Relaxed structures: I-42d CdGeAs2(100) on P63mc AlN(0001)A

1 cell of CdGeAs2(100) on 8 of AlN(0001)A, with [010] along [11-20]; the film is strained by +4.1% and −4.6% in the plane and +0.6% along its normal. The learned potential PET-MAD placed the film on the substrate, for up to three pairs of terminations. DFT then relaxed up to 6 Å on each side of the interface, with the rest of the substrate held and the rest of the film rigid, and the same atoms of each slab alone.

The interface (72 Al, 32 As, 16 Cd, 16 Ge and 72 N atoms), relaxed in r2SCAN+rVV10:
208
Lattice="6.2031 0 0 0 10.7442 0 0 0 60.48" pbc="T T F"
Al 4.652 2.683 7.09
Al 1.55 8.056 7.09
N 4.652 1.018 7.931
N 3.21 3.516 7.934
N 6.093 3.517 7.935
N 1.55 6.39 7.931
N 0.108 8.888 7.934
N 2.991 8.889 7.935
N 1.548 0.893 8.176
N 4.65 6.265 8.176
Al 1.549 4.474 8.333
Al 4.651 9.846 8.333
Al 0.085 1.739 8.692
Al 3.015 1.738 8.691
Al 4.651 4.575 8.691
Al 3.187 7.111 8.692
Al 6.117 7.11 8.691
Al 1.55 9.947 8.691
N 1.549 4.475 10.349
N 4.651 9.847 10.349
N 3.11 1.794 10.555
N 6.194 1.795 10.555
N 4.651 4.465 10.555
N 0.009 7.166 10.555
N 3.092 7.167 10.555
N 1.549 9.837 10.555
Al 1.55 0.893 11.109
Al 4.651 0.88 11.092
Al 0.01 3.589 11.091
Al 3.088 3.586 11.089
Al 1.55 6.252 11.092
Al 4.652 6.265 11.109
Al 3.112 8.961 11.091
Al 6.19 8.958 11.089
N 1.551 0.895 12.985
N 4.652 0.895 12.985
N 0 3.581 12.985
N 3.102 3.581 12.985
N 1.551 6.267 12.985
N 4.652 6.267 12.985
N 0 8.954 12.985
N 3.102 8.954 12.985
Al 0 1.791 13.574
Al 3.102 1.791 13.574
Al 1.551 4.477 13.574
Al 4.652 4.477 13.574
Al 0 7.163 13.574
Al 3.102 7.163 13.574
Al 1.551 9.849 13.574
Al 4.652 9.849 13.574
N 0 1.791 15.471
N 3.102 1.791 15.471
N 1.551 4.477 15.471
N 4.652 4.477 15.471
N 0 7.163 15.471
N 3.102 7.163 15.471
N 1.551 9.849 15.471
N 4.652 9.849 15.471
Al 1.551 0.895 16.06
Al 4.652 0.895 16.06
Al 0 3.581 16.06
Al 3.102 3.581 16.06
Al 1.551 6.267 16.06
Al 4.652 6.267 16.06
Al 0 8.954 16.06
Al 3.102 8.954 16.06
N 1.551 0.895 17.957
N 4.652 0.895 17.957
N 0 3.581 17.957
N 3.102 3.581 17.957
N 1.551 6.267 17.957
N 4.652 6.267 17.957
N 0 8.954 17.957
N 3.102 8.954 17.957
Al 0 1.791 18.546
Al 3.102 1.791 18.546
Al 1.551 4.477 18.546
Al 4.652 4.477 18.546
Al 0 7.163 18.546
Al 3.102 7.163 18.546
Al 1.551 9.849 18.546
Al 4.652 9.849 18.546
N 0 1.791 20.443
N 3.102 1.791 20.443
N 1.551 4.477 20.443
N 4.652 4.477 20.443
N 0 7.163 20.443
N 3.102 7.163 20.443
N 1.551 9.849 20.443
N 4.652 9.849 20.443
Al 1.551 0.895 21.031
Al 4.652 0.895 21.031
Al 0 3.581 21.031
Al 3.102 3.581 21.031
Al 1.551 6.267 21.031
Al 4.652 6.267 21.031
Al 0 8.954 21.031
Al 3.102 8.954 21.031
N 1.551 0.895 22.929
N 4.652 0.895 22.929
N 0 3.581 22.929
N 3.102 3.581 22.929
N 1.551 6.267 22.929
N 4.652 6.267 22.929
N 0 8.954 22.929
N 3.102 8.954 22.929
Al 3.102 1.793 23.529
Al 6.202 1.795 23.522
Al 1.552 4.471 23.541
Al 4.646 4.464 23.523
Al 0.006 7.163 23.51
Al 3.095 7.162 23.521
Al 1.553 9.852 23.513
Al 4.658 9.851 23.509
N 3.099 1.774 25.427
N 6.196 1.794 25.413
N 1.543 4.463 25.445
N 4.62 4.453 25.411
N 0.013 7.163 25.4
N 3.094 7.167 25.433
N 4.681 9.845 25.399
N 1.572 9.854 25.41
Al 4.667 6.247 25.922
Al 1.536 0.901 25.996
Al 4.659 0.882 26.002
Al 1.536 6.241 26.04
Al 0.027 8.958 25.997
Al 3.135 8.979 25.978
Al 3.074 3.55 26.092
Al 6.182 3.586 26.05
N 4.672 6.259 27.797
N 4.669 0.831 27.903
N 1.499 0.893 27.895
N 6.041 3.546 27.901
N 1.556 6.38 27.932
N 0.094 8.964 27.898
N 3.189 8.975 27.905
N 3.144 3.425 27.989
Al 3.143 7.164 28.201
Al 4.569 4.482 28.445
Al 3.097 1.66 28.511
Al 6.163 1.816 28.462
Al 6.188 7.168 28.454
Al 1.634 9.877 28.524
Ge 4.774 9.84 28.787
Cd 1.494 4.434 29.134
As 2.801 10.682 30.644
As 3.919 5.427 30.782
As 5.685 7.154 30.849
As 0.257 2.591 30.92
Cd 4.604 9.28 32.061
Ge 1.572 1.114 32.303
Ge 4.755 3.692 32.292
Cd 1.61 6.342 32.274
As 3.186 2.378 33.604
As 0.213 10.403 33.711
As 6.096 4.984 33.826
As 3.182 7.787 33.873
Cd 4.708 0.984 35.243
Cd 1.606 3.696 35.244
Ge 4.706 6.379 35.242
Ge 1.605 9.053 35.247
As 0.055 7.714 36.574
As 3.354 5.028 36.743
As 2.963 10.403 36.746
As 0.052 2.346 36.915
Ge 1.604 1.007 38.24
Ge 4.707 3.681 38.245
Cd 1.607 6.356 38.241
Cd 4.708 9.068 38.242
As 3.157 2.341 39.572
As 6.065 5.031 39.744
As 0.252 10.4 39.741
As 3.154 7.718 39.913
Cd 4.708 0.984 41.239
Cd 1.606 3.696 41.24
Ge 4.706 6.379 41.238
Ge 1.605 9.053 41.243
As 0.055 7.714 42.57
As 3.354 5.028 42.739
As 2.963 10.403 42.742
As 0.052 2.346 42.911
Ge 1.604 1.007 44.236
Ge 4.707 3.681 44.241
Cd 1.607 6.356 44.237
Cd 4.708 9.068 44.238
As 3.157 2.341 45.568
As 6.065 5.031 45.74
As 0.252 10.4 45.737
As 3.154 7.718 45.909
Cd 4.708 0.984 47.235
Cd 1.606 3.696 47.236
Ge 4.706 6.379 47.234
Ge 1.605 9.053 47.239
As 3.295 5.042 48.643
As 0.081 7.705 48.59
As 2.972 10.407 48.8
As 0.049 2.353 48.876
Ge 4.652 3.719 50.112
Ge 1.538 1.022 50.31
Cd 1.736 6.446 50.292
Cd 4.893 9.206 50.267
As 2.937 2.697 51.598
As 5.666 5.384 51.617
As 3.838 7.082 51.84
As 0.544 10.231 51.916
Cd 4.792 1.049 52.131
Ge 3.957 5.263 53.401

The strained slab of I-42d CdGeAs2(100) alone (32 As, 16 Cd and 16 Ge atoms), relaxed in r2SCAN+rVV10:
64
Lattice="6.2031 0 0 0 10.7442 0 0 0 38.4" pbc="T T F"
Ge 1.236 9.859 7.086
Cd 2.19 3.265 8.296
As 4.149 4.817 8.518
As 1.246 7.935 8.538
As 3.033 9.64 8.796
As 0.327 1.634 8.851
Ge 5.119 3.284 10.146
Cd 5.37 8.582 10.138
Cd 2.293 5.831 10.192
Ge 2.035 0.583 10.311
As 3.636 1.938 11.559
As 0.356 4.642 11.641
As 3.687 7.353 11.849
As 0.699 10.009 11.792
Cd 5.207 0.605 13.202
Cd 2.105 3.317 13.204
Ge 5.204 6 13.202
Ge 2.104 8.674 13.207
As 0.554 7.334 14.534
As 3.852 4.649 14.703
As 3.462 10.023 14.706
As 0.55 1.966 14.875
Ge 2.103 0.628 16.2
Ge 5.205 3.302 16.205
Cd 2.105 5.977 16.2
Cd 5.206 8.689 16.202
As 3.656 1.962 17.532
As 0.361 4.651 17.704
As 0.751 10.021 17.701
As 3.652 7.338 17.873
Cd 5.207 0.605 19.198
Cd 2.105 3.317 19.2
Ge 5.204 6 19.198
Ge 2.104 8.674 19.203
As 0.554 7.334 20.53
As 3.852 4.649 20.699
As 3.462 10.023 20.702
As 0.55 1.966 20.871
Ge 2.103 0.628 22.196
Ge 5.205 3.302 22.201
Cd 2.105 5.977 22.196
Cd 5.206 8.689 22.198
As 3.656 1.962 23.527
As 0.361 4.651 23.7
As 0.751 10.021 23.697
As 3.652 7.338 23.869
Cd 5.207 0.605 25.194
Cd 2.105 3.317 25.196
Ge 5.204 6 25.194
Ge 2.104 8.674 25.199
As 0.579 7.326 26.549
As 3.794 4.663 26.602
As 0.547 1.974 26.836
As 3.471 10.027 26.76
Ge 5.151 3.339 28.072
Cd 5.392 8.827 28.226
Ge 2.037 0.642 28.27
Cd 2.234 6.067 28.251
As 3.436 2.318 29.558
As 6.164 5.005 29.577
As 4.337 6.702 29.8
As 1.042 9.851 29.876
Cd 5.291 0.67 30.091
Ge 4.455 4.883 31.361

The interface (72 Al, 32 As, 16 Cd, 16 Ge and 72 N atoms), relaxed in r2SCAN+rVV10:
208
Lattice="6.2031 0 0 0 10.7442 0 0 0 60.48" pbc="T T F"
N 1.55 0.866 7.161
N 3.122 3.594 7.158
N 6.178 3.592 7.161
N 4.652 6.238 7.161
N 0.02 8.966 7.158
N 3.076 8.964 7.161
Al 4.651 4.475 7.607
Al 1.549 9.847 7.607
Al 0.213 1.912 7.694
Al 2.885 1.915 7.693
Al 1.548 4.227 7.693
Al 3.315 7.284 7.694
Al 5.987 7.287 7.693
Al 4.65 9.599 7.693
N 3.123 1.777 9.547
N 6.18 1.777 9.548
N 1.55 4.501 9.547
N 0.022 7.149 9.547
N 3.079 7.149 9.548
N 4.652 9.873 9.547
N 4.652 4.476 9.576
N 1.55 9.848 9.576
Al 1.55 0.866 10.122
Al 4.651 0.894 10.148
Al 3.126 3.595 10.122
Al 6.177 3.595 10.122
Al 4.652 6.238 10.122
Al 1.55 6.266 10.148
Al 0.024 8.967 10.122
Al 3.076 8.967 10.122
N 1.551 0.895 12.019
N 4.652 0.895 12.019
N 0 3.581 12.019
N 3.102 3.581 12.019
N 1.551 6.267 12.019
N 4.652 6.267 12.019
N 0 8.954 12.019
N 3.102 8.954 12.019
Al 0 1.791 12.608
Al 3.102 1.791 12.608
Al 1.551 4.477 12.608
Al 4.652 4.477 12.608
Al 0 7.163 12.608
Al 3.102 7.163 12.608
Al 1.551 9.849 12.608
Al 4.652 9.849 12.608
N 0 1.791 14.505
N 3.102 1.791 14.505
N 1.551 4.477 14.505
N 4.652 4.477 14.505
N 0 7.163 14.505
N 3.102 7.163 14.505
N 1.551 9.849 14.505
N 4.652 9.849 14.505
Al 1.551 0.895 15.094
Al 4.652 0.895 15.094
Al 0 3.581 15.094
Al 3.102 3.581 15.094
Al 1.551 6.267 15.094
Al 4.652 6.267 15.094
Al 0 8.954 15.094
Al 3.102 8.954 15.094
N 1.551 0.895 16.991
N 4.652 0.895 16.991
N 0 3.581 16.991
N 3.102 3.581 16.991
N 1.551 6.267 16.991
N 4.652 6.267 16.991
N 0 8.954 16.991
N 3.102 8.954 16.991
Al 0 1.791 17.579
Al 3.102 1.791 17.579
Al 1.551 4.477 17.579
Al 4.652 4.477 17.579
Al 0 7.163 17.579
Al 3.102 7.163 17.579
Al 1.551 9.849 17.579
Al 4.652 9.849 17.579
N 0 1.791 19.477
N 3.102 1.791 19.477
N 1.551 4.477 19.477
N 4.652 4.477 19.477
N 0 7.163 19.477
N 3.102 7.163 19.477
N 1.551 9.849 19.477
N 4.652 9.849 19.477
Al 1.551 0.895 20.065
Al 4.652 0.895 20.065
Al 0 3.581 20.065
Al 3.102 3.581 20.065
Al 1.551 6.267 20.065
Al 4.652 6.267 20.065
Al 0 8.954 20.065
Al 3.102 8.954 20.065
N 1.551 0.895 21.963
N 4.652 0.895 21.963
N 0 3.581 21.963
N 3.102 3.581 21.963
N 1.551 6.267 21.963
N 4.652 6.267 21.963
N 0 8.954 21.963
N 3.102 8.954 21.963
Al 0 1.791 22.551
Al 3.102 1.791 22.551
Al 1.551 4.477 22.551
Al 4.652 4.477 22.551
Al 0 7.163 22.551
Al 3.102 7.163 22.551
Al 1.551 9.849 22.551
Al 4.652 9.849 22.551
N 0.012 1.782 24.44
N 3.104 1.8 24.421
N 1.536 4.486 24.448
N 6.18 7.157 24.443
N 4.662 4.47 24.458
N 3.1 7.188 24.485
N 1.562 9.837 24.479
N 4.64 9.829 24.463
Al 1.571 0.893 25.015
Al 4.65 0.886 24.976
Al 0.005 3.558 25.045
Al 3.092 3.591 24.984
Al 1.536 6.291 25.026
Al 6.201 8.938 25.036
Al 4.637 6.261 25.054
Al 3.102 8.968 25.155
N 4.633 0.895 26.826
N 1.617 0.925 26.9
N 3.07 3.602 26.866
N 1.508 6.304 26.895
N 6.202 8.91 26.925
N 0.013 3.499 26.991
N 4.61 6.203 26.973
N 3.104 9.023 27.238
Al 3.15 1.82 27.424
Al 6.201 1.625 27.529
Al 4.639 4.379 27.48
Al 1.539 4.505 27.455
Al 6.149 7.138 27.536
Al 4.798 9.946 27.619
Al 1.408 9.951 27.646
Al 3.054 7.125 27.673
N 0.009 0.065 28.87
N 2.888 6.701 29.469
As 4.158 2.543 29.606
As 1.61 5.346 29.763
Cd 5.33 6.591 30.238
Ge 5.748 0.829 30.499
Cd 2.903 8.313 30.963
Ge 2.651 3.64 31.13
As 1.071 2.046 32.077
As 4.415 10.165 32.08
As 4.179 5.053 32.337
As 0.909 7.403 32.415
Cd 2.739 0.757 33.712
Cd 5.811 3.53 33.737
Ge 5.774 8.915 33.736
Ge 2.645 6.274 33.765
As 4.2 7.596 35.069
As 1.295 4.91 35.238
As 0.905 10.285 35.242
As 4.197 2.228 35.41
Ge 5.749 0.89 36.735
Ge 2.648 3.563 36.74
Cd 5.751 6.238 36.736
Cd 2.649 8.951 36.737
As 1.098 2.224 38.067
As 4.006 4.913 38.24
As 4.397 10.283 38.236
As 1.095 7.6 38.408
Cd 2.65 0.866 39.734
Cd 5.751 3.579 39.735
Ge 2.647 6.262 39.733
Ge 5.75 8.935 39.738
As 4.2 7.596 41.065
As 1.295 4.91 41.234
As 0.905 10.285 41.237
As 4.197 2.228 41.406
Ge 5.749 0.89 42.731
Ge 2.648 3.563 42.736
Cd 5.751 6.238 42.732
Cd 2.649 8.951 42.733
As 1.098 2.224 44.063
As 4.006 4.913 44.236
As 4.397 10.283 44.232
As 1.095 7.6 44.404
Cd 2.65 0.866 45.73
Cd 5.751 3.579 45.731
Ge 2.647 6.262 45.729
Ge 5.75 8.935 45.734
As 4.2 7.596 47.061
As 1.295 4.91 47.23
As 0.905 10.285 47.233
As 4.197 2.228 47.402
Cd 5.591 6.131 48.648
Ge 5.741 0.91 48.729
Ge 2.709 3.567 48.756
Cd 2.806 9.083 48.774
As 0.94 7.66 50.032
As 1.087 2.27 50.067
As 3.905 4.953 50.375
As 4.528 10.397 50.409
Cd 0.126 4.407 51.33
Cd 2.231 0.378 51.471
Ge 2.122 6.197 51.573
Ge 5.757 8.699 51.746
As 3.32 7.734 53.092
As 1.516 9.401 53.293

The strained slab of I-42d CdGeAs2(100) alone (32 As, 16 Cd and 16 Ge atoms), relaxed in r2SCAN+rVV10:
64
Lattice="6.2031 0 0 0 10.7442 0 0 0 38.4" pbc="T T F"
As 0.501 3.955 7.152
As 4.83 2.326 7.375
Ge 2.458 3.263 8.706
Ge 6.056 0.712 8.84
Cd 5.944 5.655 8.959
Cd 1.866 9.693 9.047
As 3.676 4.928 10.07
As 4.29 10.217 10.06
As 0.899 7.557 10.348
As 1.05 2.16 10.375
Cd 5.415 3.6 11.655
Ge 2.446 6.215 11.704
Ge 5.493 8.843 11.685
Cd 2.62 0.654 11.777
As 3.993 7.516 13.031
As 1.088 4.83 13.2
As 0.698 10.205 13.204
As 3.989 2.148 13.372
Ge 5.541 0.809 14.697
Ge 2.441 3.483 14.702
Cd 5.544 6.158 14.698
Cd 2.442 8.87 14.699
As 0.891 2.143 16.029
As 3.799 4.833 16.202
As 4.189 10.202 16.198
As 0.888 7.52 16.37
Cd 2.442 0.786 17.696
Cd 5.543 3.498 17.697
Ge 2.44 6.181 17.695
Ge 5.543 8.855 17.7
As 3.993 7.516 19.027
As 1.088 4.83 19.196
As 0.698 10.205 19.2
As 3.989 2.148 19.368
Ge 5.541 0.809 20.693
Ge 2.441 3.483 20.698
Cd 5.544 6.158 20.694
Cd 2.442 8.87 20.695
As 0.891 2.143 22.025
As 3.799 4.833 22.198
As 4.189 10.202 22.194
As 0.888 7.52 22.366
Cd 2.442 0.786 23.692
Cd 5.543 3.498 23.693
Ge 2.44 6.181 23.691
Ge 5.543 8.855 23.696
As 3.993 7.516 25.023
As 1.088 4.83 25.192
As 0.698 10.205 25.195
As 3.989 2.148 25.364
Cd 5.383 6.05 26.61
Ge 5.534 0.829 26.691
Ge 2.502 3.486 26.718
Cd 2.598 9.003 26.736
As 0.88 2.19 28.029
As 0.732 7.579 27.994
As 3.697 4.872 28.337
As 4.32 10.316 28.371
Cd 6.122 4.326 29.291
Cd 2.024 0.298 29.433
Ge 1.915 6.117 29.535
Ge 5.549 8.619 29.708
As 3.112 7.654 31.054
As 1.308 9.32 31.255

The interface (72 Al, 32 As, 16 Cd, 16 Ge and 72 N atoms), relaxed in r2SCAN+rVV10:
208
Lattice="6.2031 0 0 0 10.7442 0 0 0 60.48" pbc="T T F"
Al 4.652 2.683 7.056
Al 1.55 8.056 7.056
N 4.652 1.018 7.897
N 3.21 3.516 7.9
N 6.093 3.517 7.901
N 1.55 6.39 7.897
N 0.108 8.888 7.9
N 2.991 8.889 7.901
N 1.548 0.893 8.142
N 4.65 6.265 8.142
Al 1.549 4.474 8.299
Al 4.651 9.846 8.299
Al 0.085 1.739 8.658
Al 3.015 1.738 8.657
Al 4.651 4.575 8.657
Al 3.187 7.111 8.658
Al 6.117 7.11 8.657
Al 1.55 9.947 8.657
N 1.549 4.475 10.315
N 4.651 9.847 10.315
N 3.11 1.794 10.521
N 6.194 1.795 10.521
N 4.651 4.465 10.521
N 0.009 7.166 10.521
N 3.092 7.167 10.521
N 1.549 9.837 10.521
Al 1.55 0.893 11.075
Al 4.651 0.88 11.057
Al 0.01 3.589 11.057
Al 3.088 3.586 11.055
Al 1.55 6.252 11.057
Al 4.652 6.265 11.075
Al 3.112 8.961 11.057
Al 6.19 8.958 11.055
N 1.551 0.895 12.951
N 4.652 0.895 12.951
N 0 3.581 12.951
N 3.102 3.581 12.951
N 1.551 6.267 12.951
N 4.652 6.267 12.951
N 0 8.954 12.951
N 3.102 8.954 12.951
Al 0 1.791 13.54
Al 3.102 1.791 13.54
Al 1.551 4.477 13.54
Al 4.652 4.477 13.54
Al 0 7.163 13.54
Al 3.102 7.163 13.54
Al 1.551 9.849 13.54
Al 4.652 9.849 13.54
N 0 1.791 15.437
N 3.102 1.791 15.437
N 1.551 4.477 15.437
N 4.652 4.477 15.437
N 0 7.163 15.437
N 3.102 7.163 15.437
N 1.551 9.849 15.437
N 4.652 9.849 15.437
Al 1.551 0.895 16.026
Al 4.652 0.895 16.026
Al 0 3.581 16.026
Al 3.102 3.581 16.026
Al 1.551 6.267 16.026
Al 4.652 6.267 16.026
Al 0 8.954 16.026
Al 3.102 8.954 16.026
N 1.551 0.895 17.923
N 4.652 0.895 17.923
N 0 3.581 17.923
N 3.102 3.581 17.923
N 1.551 6.267 17.923
N 4.652 6.267 17.923
N 0 8.954 17.923
N 3.102 8.954 17.923
Al 0 1.791 18.512
Al 3.102 1.791 18.512
Al 1.551 4.477 18.512
Al 4.652 4.477 18.512
Al 0 7.163 18.512
Al 3.102 7.163 18.512
Al 1.551 9.849 18.512
Al 4.652 9.849 18.512
N 0 1.791 20.409
N 3.102 1.791 20.409
N 1.551 4.477 20.409
N 4.652 4.477 20.409
N 0 7.163 20.409
N 3.102 7.163 20.409
N 1.551 9.849 20.409
N 4.652 9.849 20.409
Al 1.551 0.895 20.997
Al 4.652 0.895 20.997
Al 0 3.581 20.997
Al 3.102 3.581 20.997
Al 1.551 6.267 20.997
Al 4.652 6.267 20.997
Al 0 8.954 20.997
Al 3.102 8.954 20.997
N 1.551 0.895 22.895
N 4.652 0.895 22.895
N 0 3.581 22.895
N 3.102 3.581 22.895
N 1.551 6.267 22.895
N 4.652 6.267 22.895
N 0 8.954 22.895
N 3.102 8.954 22.895
Al 3.105 1.79 23.48
Al 6.199 1.789 23.484
Al 1.547 4.475 23.473
Al 4.654 4.472 23.488
Al 3.097 7.169 23.5
Al 6.196 7.163 23.483
Al 1.563 9.846 23.495
Al 4.654 9.857 23.5
N 0.001 1.79 25.368
N 3.095 1.806 25.356
N 1.533 4.481 25.358
N 4.65 4.46 25.395
N 3.072 7.168 25.425
N 6.162 7.152 25.376
N 1.612 9.842 25.4
N 4.684 9.871 25.393
Al 1.557 0.909 25.917
Al 3.073 3.586 25.946
Al 4.642 0.922 26.041
Al 0.01 3.565 25.971
Al 4.618 6.246 25.972
Al 1.498 6.251 25.957
Al 0.022 8.961 25.975
Al 3.191 8.967 26.039
N 1.545 0.891 27.816
N 4.59 1.191 27.847
N 2.997 3.664 27.846
N 0.201 8.865 27.786
N 0.055 3.568 27.905
N 1.402 6.183 27.884
N 4.549 6.225 27.882
N 3.154 8.908 28.012
Al 1.589 9.856 28.208
Al 6.04 7.234 28.388
Al 6.188 1.698 28.47
Al 3.033 1.833 28.467
Al 4.629 4.436 28.523
Al 2.959 7.091 28.462
As 1.509 4.455 28.757
As 4.343 9 29.739
Ge 5.775 0.258 30.683
Ge 2.45 7.819 30.899
Cd 2.332 2.367 31.011
Cd 4.937 4.725 31.108
As 0.886 9.376 32.066
As 4.311 1.221 32.426
As 3.823 6.656 32.544
As 0.884 3.946 32.588
Ge 2.451 5.268 33.945
Cd 5.647 8.042 33.897
Cd 2.443 10.625 33.869
Ge 5.58 2.61 33.951
As 4.009 3.935 35.255
As 0.714 1.245 35.427
As 1.104 6.62 35.424
As 4.006 9.303 35.596
Cd 2.458 2.58 36.923
Cd 5.56 5.292 36.922
Ge 2.457 7.967 36.926
Ge 5.558 10.641 36.921
As 0.907 9.307 38.253
As 4.206 1.248 38.422
As 3.816 6.617 38.425
As 0.904 3.93 38.594
Ge 5.559 2.595 39.924
Ge 2.456 5.269 39.919
Cd 5.56 7.952 39.921
Cd 2.458 10.664 39.919
As 4.009 3.935 41.251
As 0.714 1.245 41.423
As 1.104 6.62 41.42
As 4.006 9.303 41.592
Cd 2.458 2.58 42.919
Cd 5.56 5.292 42.917
Ge 2.457 7.967 42.922
Ge 5.558 10.641 42.917
As 0.907 9.307 44.249
As 4.206 1.248 44.418
As 3.816 6.617 44.421
As 0.904 3.93 44.59
Ge 5.559 2.595 45.92
Ge 2.456 5.269 45.915
Cd 5.56 7.952 45.917
Cd 2.458 10.664 45.916
As 4.009 3.935 47.247
As 0.714 1.245 47.419
As 1.104 6.62 47.416
As 4.006 9.303 47.588
Cd 5.4 5.4 48.834
Ge 2.518 7.964 48.942
Ge 5.55 10.621 48.915
Cd 2.615 2.447 48.96
As 0.749 3.871 50.217
As 0.896 9.26 50.253
As 4.337 1.134 50.595
As 3.714 6.578 50.56
Cd 6.138 7.124 51.515
Cd 2.04 0.408 51.656
Ge 1.931 5.333 51.759
Ge 5.566 2.831 51.931
As 3.129 3.796 53.278
As 1.325 2.13 53.478
